Ca2SnPI3 (P4/mmm)

This crystal was modelled from Mg2SnPBr3 (P4/mmm; itself a randomly generated crystal) by replacing Mg by Ca, then replacing Br by I.

We optimised the atoms and lattice with plane-wave r2SCAN in VASP, keeping the symmetry. For comparison we relaxed it with PBEsol (Quantum ESPRESSO), the machine-learned potential PET-OMat-S and MS2 (VASP).

Computing times, on virtual CPUs of a shared Intel Xeon server
Method | k-points | One run
r2SCAN (VASP) | 7×7×7 | not given
r2SCAN (GPAW) | 7×7×7 | 3.3 min on 8 CPUs
PBEsol (Quantum ESPRESSO) | 7×7×7 | not given
MS2 (VASP) | 7×7×7 | not given
PET-OMat-S | n/a | under 1 s on 1 CPU
One run is the wall time to compute the 7-atom cell from scratch, at fixed geometry with those k-points, plus any analysis of its bands, orbitals and charges, which differs between methods.

A machine-learned potential finds that this structure, once disturbed, distorts and gains at least 53 meV per atom. The formation energy's elemental references include the I2 molecule and orthorhombic P. The density of states is a broadened average over interpolated bands, and can be 20% or more from the value at the Fermi level itself. A review of the runs doubts the density of states, as the k-mesh, or the interpolation on it, may be too coarse.

data_Ca2SnPI3
_symmetry_space_group_name_H-M 'P4/mmm'
_symmetry_Int_Tables_number 123
_cell_length_a 6.224
_cell_length_b 6.224
_cell_length_c 6.183
_cell_angle_alpha 90
_cell_angle_beta 90
_cell_angle_gamma 90
loop_
_atom_site_label
_atom_site_fract_x
_atom_site_fract_y
_atom_site_fract_z
Ca1 0 0.5 0
P1 0.5 0.5 0
I1 0 0 0
I2 0 0.5 0.5
Sn1 0.5 0.5 0.5

Property | r2SCAN | PBEsol | PET-OMat-S | MS2
Formation energy (eV/atom) | −1.223 | −1.136 | −1.062 | −1.105
Volume per atom (Å³) | 34.22 | 32.72 | 34.54 | 33.81
Bulk modulus (GPa) | n/a | n/a | 32 | n/a
Density of states at E_F (states/eV per atom) | 0.04 | 0.07 | n/a | 0.07

It has no band gap in r2SCAN, and the states at the Fermi level are mainly Sn p and P p.

At 0 K, PET-OMat-S finds it unstable, with imaginary vibration at the zone centre (down to 189i cm⁻¹).